Relaxed structures from a DFT study of an O vacancy near the interface of monoclinic HfO2(001) on amorphous SiO2

They can include metastable forms and reference structures, such as a clean host or a free molecule. Learned potentials proposed many of the starting structures, and made any amorphous part.

A periodic cell (Hf100O355Si78, charge +2), relaxed in HSE06:
533
Lattice="11.5873 11.5557 0 -11.3424 11.5557 0 0 0 26.6217" pbc="T T T"
O 9.917 10.726 0.007
O 3.26 11.458 0.004
O 0.549 4.072 0.062
O -8.357 8.659 0.105
O 2.881 8.658 0.095
O -3.552 8.776 0.086
O -7.988 11.345 0.105
O -0.701 13.198 0.092
O -0.96 1.821 0.166
O 1.167 6.765 0.211
O 0.354 15.716 0.198
O -5.29 15.684 0.347
O 6.489 15.696 0.282
O -2.613 17.415 0.268
O 1.404 18.412 0.267
O 0.986 21.019 0.28
O -1.772 5.326 0.484
O 0.594 9.336 0.519
O -8.553 13.856 0.527
Hf -5.762 11.391 0.637
O -3.878 11.787 0.575
O 7.487 11.897 0.6
Hf 5.634 11.406 0.707
O -5.943 6.923 0.848
Hf -1.466 9.018 0.937
Hf 3.467 6.753 1.049
O 5.398 6.902 1
Hf 3.738 18.345 1.03
Hf 0.794 2.232 1.257
Hf -3.546 4.527 1.288
Hf -3.722 16.057 1.302
Hf -0.726 20.75 1.314
Hf -2.247 12.346 1.386
Hf 9.184 12.352 1.419
Hf 0.802 13.791 1.394
Hf -6.679 14.7 1.418
Hf 5.097 14.853 1.439
Hf 2.398 10.126 1.524
Hf 0.145 5.6 1.577
Hf -8.957 10.12 1.558
Hf 6.848 7.91 1.73
Hf -4.622 8.016 1.706
O 3.774 16.394 1.687
Hf 0.387 17.229 1.651
O 3.558 4.847 1.791
O 5.964 9.696 1.831
O -10.105 11.872 1.832
O 1.381 11.965 1.812
O -3.015 14.257 1.759
O -5.649 9.728 1.891
O 8.502 14.263 1.865
O -0.834 7.363 1.993
O -0.586 18.895 2.102
O -1.309 10.72 2.365
O -5.89 12.973 2.385
O 5.676 13.061 2.394
O -3.677 6.196 2.493
O 10.129 10.798 2.511
O 0.905 3.804 2.558
O -8.189 8.373 2.609
O 3.292 8.422 2.57
O 3.979 11.014 2.615
O 1.05 15.364 2.611
O -3.633 17.687 2.648
O -2.835 8.699 2.711
O -2.646 20.216 2.683
O -0.599 1.748 2.788
O 1.732 6.312 2.788
O -0.587 13.318 2.782
O 6.489 15.6 2.837
O 1.929 17.787 2.824
O -7.633 10.943 2.87
O -5.091 15.545 2.878
O 3.586 14.331 3.049
O 1.12 21.148 3.005
O -1.046 16.657 3.116
O -1.15 5.122 3.207
O 1.275 9.783 3.251
O -3.21 12.116 3.251
O 8.231 12.108 3.284
O -7.835 14.382 3.265
O -5.562 7.591 3.522
O 5.932 7.628 3.554
Hf 2.622 4.618 3.714
Hf -1.948 6.993 3.714
Hf 4.861 9.359 3.72
Hf -11.115 11.588 3.698
Hf 0.338 11.559 3.689
Hf -4.201 13.841 3.702
Hf 7.305 13.849 3.736
Hf 2.79 16.099 3.722
Hf -1.87 18.509 3.741
Hf -6.601 9.354 3.795
Hf 4.118 12.617 4
Hf 1.79 7.959 4.139
Hf -2.787 10.319 4.102
Hf 8.663 10.294 4.128
Hf -7.356 12.609 4.08
Hf -0.587 3.374 4.178
Hf -5.11 5.715 4.21
Hf -0.511 14.959 4.203
Hf -5.028 17.235 4.247
Hf 1.891 19.482 4.156
O 6.659 10.062 4.447
O 2.082 12.33 4.405
O -2.578 3.037 4.539
O 4.313 5.415 4.484
O -4.788 10.046 4.466
O -9.385 12.276 4.471
O -2.497 14.608 4.524
O 4.476 16.9 4.469
O -0.213 7.581 4.556
O -0.102 19.045 4.613
O -0.908 10.578 5.039
O 5.986 12.888 5.044
O 1.318 3.638 5.12
O -3.222 5.953 5.136
O 3.662 8.274 5.149
O 10.554 10.559 5.068
O -5.463 12.894 5.055
O 1.436 15.221 5.115
O -7.821 8.259 5.173
O -3.101 17.502 5.19
O 4.372 10.749 5.288
O -0.162 13.048 5.339
O -0.291 1.473 5.357
O 2.06 6.1 5.408
O -2.489 8.407 5.367
O -7.047 10.725 5.387
O 6.757 15.346 5.392
O -4.73 15.359 5.421
O 2.213 17.659 5.411
O -2.375 19.956 5.362
O 3.725 13.697 5.807
O 1.485 20.633 5.82
O 1.372 9.009 5.901
O -3.166 11.331 5.911
O 8.284 11.31 5.928
O -7.737 13.602 5.926
O -0.846 15.995 5.944
O -0.952 4.411 5.96
O -5.497 6.607 6.054
O 5.955 6.59 6.089
Hf 1.604 1.739 6.323
Hf -5.155 10.97 6.328
Hf 6.282 10.974 6.294
Hf 1.741 13.311 6.285
Hf -0.481 20.191 6.347
Hf -2.961 4.065 6.374
Hf 3.923 6.368 6.392
Hf -0.597 8.628 6.351
Hf -2.867 15.628 6.391
Hf 4.066 17.922 6.39
Hf 3.118 9.674 6.741
Hf -1.426 11.995 6.731
Hf 10.036 11.98 6.736
Hf 5.453 14.322 6.72
Hf 0.785 5.077 6.809
Hf -3.743 7.361 6.811
Hf -8.345 9.669 6.767
Hf -6.021 14.319 6.751
Hf 0.912 16.648 6.81
Hf -3.636 18.913 6.825
O 2.174 11.477 7.04
O 4.359 4.539 7.145
O -4.73 9.134 7.109
O 6.714 9.132 7.086
O -9.293 11.459 7.082
O 9.114 13.803 7.147
O 4.513 16.104 7.146
O -0.134 6.872 7.239
O -2.348 13.813 7.152
O 0.02 18.451 7.264
O -0.576 10.289 7.635
O 1.655 3.358 7.727
O -5.128 12.608 7.673
O 6.335 12.613 7.652
O 1.778 14.921 7.704
O -0.456 21.835 7.654
O -2.881 5.661 7.781
O -7.457 7.961 7.768
O 4.001 7.973 7.759
O -2.764 17.212 7.809
O 4.788 10.531 7.903
O 0.24 12.85 7.947
O 0.116 1.284 7.962
O 2.455 5.924 8.04
O -2.1 8.2 8.028
O -6.67 10.514 7.952
O -4.316 15.181 8.014
O 7.151 15.181 7.996
O 2.586 17.47 8.033
O -1.981 19.752 8.016
O 2.01 9.311 8.489
O -2.512 11.642 8.511
O 8.957 11.643 8.52
O 4.377 13.974 8.495
O 2.104 20.835 8.474
O -0.301 4.714 8.623
O -7.058 13.992 8.554
O -0.185 16.27 8.607
O -4.787 7.039 8.677
O 6.678 7.05 8.693
Hf 5.667 8.815 8.939
Hf -10.366 11.112 8.896
Hf 1.098 11.123 8.88
Hf -3.424 13.433 8.926
Hf 8.042 13.431 8.915
Hf 3.325 4.213 8.992
Hf -5.786 8.809 8.96
Hf 3.458 15.764 8.975
Hf -1.227 6.519 9.082
Hf -1.102 18.08 9.083
Hf -6.638 12.155 9.31
Hf 4.826 12.157 9.284
Hf 0.164 2.899 9.393
Hf -2.08 9.836 9.37
Hf 9.385 9.829 9.368
Hf 0.284 14.456 9.379
Hf -4.358 5.211 9.451
Hf 2.49 7.567 9.461
Hf -4.238 16.773 9.473
Hf 2.621 19.111 9.466
O -4.066 9.545 9.732
O 7.391 9.556 9.708
O -8.628 11.794 9.691
O 2.835 11.812 9.666
O -1.821 2.436 9.877
O 0.535 7.104 9.927
O -1.698 13.993 9.879
O 5.224 16.436 9.861
O -6.247 16.451 9.865
O 0.666 18.64 9.939
O -0.201 10.152 10.195
O 6.708 12.406 10.248
O -0.077 21.693 10.209
O 2.027 3.184 10.315
O -4.75 12.41 10.265
O 2.15 14.746 10.295
O -2.492 5.382 10.402
O -7.027 7.74 10.386
O 4.428 7.747 10.381
O -2.369 16.957 10.429
O -6.314 10.232 10.528
O 5.135 10.237 10.496
O 0.598 12.56 10.55
O 7.469 14.849 10.535
O -3.992 14.854 10.548
O 0.473 0.996 10.557
O 2.834 5.608 10.64
O 2.97 17.167 10.625
O -1.761 7.926 10.716
O -1.638 19.498 10.693
O 4.44 13.197 11.045
O 2.111 8.837 11.102
O -2.49 10.964 11.132
O 8.972 10.955 11.131
O -7.023 13.176 11.079
O 2.249 20.404 11.088
O -0.083 15.427 11.244
O -0.209 3.867 11.26
O -4.747 6.116 11.495
Hf -9.021 12.762 11.55
Hf 2.449 12.77 11.531
O -4.633 17.668 11.504
Hf -2.245 3.62 11.6
Hf 4.703 5.922 11.638
Hf -4.395 10.465 11.618
Hf 7.064 10.462 11.596
Hf -2.115 15.175 11.609
Hf 4.837 17.476 11.631
Hf 0.115 8.249 11.72
Hf 0.25 19.82 11.704
Hf -0.705 11.544 11.836
Hf 10.755 11.54 11.84
Hf -5.21 13.759 11.814
Hf 6.252 13.758 11.797
Hf -7.599 9.471 11.913
Hf 3.859 9.466 11.894
Hf 1.555 4.593 12.047
Hf 1.689 16.153 12.017
O 7.523 8.752 12.34
O 3.023 11.14 12.331
Hf -3.062 7.023 12.388
O -3.932 8.76 12.367
O -8.436 11.138 12.361
Hf -2.932 18.579 12.366
O -6.336 15.414 12.498
O 5.136 15.417 12.487
O 1.459 6.873 12.58
O 1.599 18.447 12.572
O -0.46 9.837 12.697
O -0.334 21.394 12.706
O -1.708 13.213 12.807
O 9.754 13.208 12.801
O 2.668 14.451 12.838
O 2.541 2.889 12.855
O -4.131 12.23 12.887
O 7.327 12.227 12.87
O -7.444 7.696 12.987
O 4.007 7.696 12.98
O 7.733 14.624 13.044
O -2.119 4.942 13.085
O -6.004 10.508 13.097
O 5.454 10.509 13.07
O -3.729 14.629 13.057
O -1.98 16.49 13.097
O -0.859 18.626 13.118
O -0.998 7.071 13.179
O -10.655 12.197 13.159
O 0.806 12.194 13.163
O 3.282 5.386 13.273
O 3.412 16.94 13.26
Si 4.121 14.669 13.542
Si 2.719 6.88 13.59
O -6.561 13.154 13.603
O 4.896 13.156 13.578
Si -7.346 14.659 13.554
O 0.608 16.337 13.625
Si 2.851 18.435 13.588
O 0.464 4.782 13.657
Si -3.095 13.263 13.665
Si 8.364 13.257 13.651
Si -0.888 5.581 13.942
Si -0.732 17.156 13.904
Si -6.315 11.606 14.249
Si 5.143 11.608 14.221
O -3.477 6.89 14.335
O 1.595 9.807 14.26
O -3.294 18.463 14.325
O 1.729 21.363 14.259
Si -10.65 11.259 14.47
Si 0.807 11.259 14.475
O 3.902 11.054 15.046
O 2.324 7.402 15.064
O -0.696 10.969 15.062
O 10.775 10.978 15.055
O -7.552 11.056 15.083
O -7.455 15.061 15.066
O 4.029 15.069 15.055
O 2.452 18.952 15.065
O -3.153 13.236 15.285
O 8.308 13.227 15.27
O -5.21 11.805 15.392
O 6.242 11.807 15.37
O -1.079 5.383 15.534
Si 1.621 8.788 15.534
O -2.494 9.004 15.533
O -0.86 17.029 15.5
Si 1.742 20.337 15.528
O 8.962 9.042 15.553
O -9.849 11.944 15.72
O 1.615 11.943 15.723
Si -3.162 19.172 15.75
Si -3.322 7.61 15.752
O 0.194 20.154 15.916
O 0.081 8.607 15.95
Si -1.126 9.703 15.996
Si -0.993 21.271 15.993
Si 7 12.928 16.235
Si -8.581 11.116 16.309
Si 2.896 11.12 16.292
Si -4.462 12.938 16.252
O 6.712 7.848 16.354
O -4.772 7.893 16.381
O -5.357 14.289 16.457
O 6.116 14.284 16.455
Si -6.753 15.129 16.506
Si 4.724 15.133 16.5
O -9.025 9.587 16.678
O 2.456 9.595 16.673
O 4.737 5.152 16.789
O 4.867 16.71 16.796
O -2.613 6.759 16.96
Si -1.116 17.393 17.042
O -2.413 18.346 16.954
Si -1.334 5.791 17.075
O -1.29 10.237 17.491
O 10.243 10.247 17.494
O 3.562 11.869 17.542
O -7.833 14.51 17.52
O 3.641 14.514 17.512
O -0.064 6.605 17.644
O 4.485 7.705 17.56
O -7.953 11.866 17.577
O -6.947 7.702 17.651
Si 6.009 8.265 17.73
O -4.152 12.309 17.705
O 7.322 12.28 17.675
O 0.145 18.192 17.666
Si 4.036 6.168 17.848
Si -5.434 8.296 17.782
O 2.442 6.02 17.908
O 6.287 9.841 17.885
O -5.182 9.876 17.912
Si 4.24 17.705 17.918
O -1.28 16.103 18.046
O 2.651 17.572 18.052
O -1.525 4.577 18.174
Si -8.289 13.236 18.38
Si 3.213 13.225 18.364
O 1.478 1.696 18.697
Si 1.088 6.329 18.726
Si 7.028 11.029 18.693
Si -4.45 11.063 18.728
O 1.639 13.207 18.678
Si 1.259 17.903 18.79
O 6.542 7.558 19.101
Si -1.428 10.517 19.058
Si 10.059 10.523 19.055
O -4.87 7.624 19.165
O 4.636 5.716 19.274
O 8.462 10.628 19.343
O 4.955 17.218 19.282
O -3.015 10.661 19.38
O -0.59 11.846 19.401
O 10.861 11.866 19.424
Si -0.652 15.827 19.54
Si -0.821 4.302 19.64
O 0.595 5.094 19.648
O 1.299 7.623 19.648
O -7.391 13.273 19.703
O 4.12 13.267 19.684
O 0.742 16.644 19.662
O 1.432 19.184 19.742
Si 0.357 1.424 19.834
Si 0.506 12.947 19.805
O -0.755 9.308 19.906
O -5.522 11.389 19.887
O 5.977 11.375 19.862
O -0.341 14.304 19.931
O -0.607 20.885 19.919
O -0.508 2.766 19.983
Si 5.961 6.316 19.954
Si -5.409 6.379 20.041
O -4.245 16.725 20.03
O -4.198 5.353 20.288
O 1.782 10.048 20.39
Si 0.69 8.844 20.477
O -9.663 10.07 20.486
Si 0.819 20.431 20.535
Si -6.544 12.332 20.692
Si 4.94 12.295 20.67
O -1.698 16.336 20.655
O -1.758 4.795 20.872
O -10.185 12.519 21.188
O 1.298 12.482 21.163
Si -3.172 16.519 21.222
O 5.456 6.737 21.444
Si -3.22 4.946 21.506
O -6.042 6.758 21.5
Si 2.193 11.155 21.507
O 3.792 11.458 21.477
O -5.543 13.262 21.537
Si -9.284 11.214 21.581
O -7.683 11.524 21.552
O 5.906 13.19 21.594
O 0.516 8.429 22.04
O 5.247 15.671 22.011
O -3.201 17.93 22.05
O -3.648 15.194 22.074
O -6.192 15.712 22.096
O 0.595 20.056 22.102
O 7.79 15.105 22.163
Si -5.111 14.544 22.385
Si 6.299 14.502 22.416
Si 5.098 5.687 22.621
O -3.242 6.146 22.623
Si 5.108 17.186 22.568
O 1.762 10.519 22.948
O -9.757 10.617 23.038
O 3.619 17.35 23.143
O 3.655 5.913 23.253
Si 0.725 9.321 23.368
Si -3.854 18.432 23.441
Si 0.912 20.878 23.448
O 6.871 8.372 23.732
O -0.709 9.875 23.849
O -5.082 17.423 23.753
O -5.49 5.718 23.852
O -5.235 13.996 23.921
Si -4.106 6.523 23.952
O 6.099 14.024 23.972
O -0.453 21.298 24.19
O -4.465 8.061 24.261
O -1.498 12.275 24.317
O 1.771 4.606 24.381
O -3.259 10.266 24.416
O 3.615 12.94 24.429
O -2.593 18.277 24.44
O -0.235 2.938 24.452
O 10.234 12.149 24.487
O 0.093 14.368 24.527
O 1.661 19.908 24.521
Si 3.262 5.157 24.63
O 1.291 8.432 24.598
O 8.336 10.255 24.612
O -7.806 13.005 24.598
O 1.801 16.327 24.637
Si 3.361 16.794 24.635
O -0.678 5.487 24.735
Si -1.764 10.711 24.717
Si -6.497 13.972 24.907
Si 4.812 13.971 24.923
Si 7.073 9.337 25.033
Si 9.836 10.646 24.994
O -7.128 15.442 24.952
O 4.175 15.44 25.01
Si 0.373 4.316 25.064
O 1.077 12.001 25.13
Si -0.291 12.915 25.127
O -3.257 5.991 25.228
Si -0.378 1.575 25.262
Si -4.25 9.312 25.27
Si 1.075 15.215 25.467
Si 2.574 12.458 25.569
Si -1.732 6.217 25.708
O -5.546 10.139 25.718
O 5.907 10.215 25.684
O -10.206 12.623 25.723
O 3.647 17.862 25.745
O 3.444 6.162 25.824
O -1.305 7.728 25.967
Si -8.567 12.665 25.985
Si -2.47 18.713 25.965
Si 1.779 19.796 26.109
Si 1.379 8.242 26.186
O 2.063 13.996 26.248
O 7.569 8.231 26.261
O -1.546 10.693 26.331
O -1.237 19.63 26.323
O -6.124 13.346 26.378
O 5.082 13.449 26.457
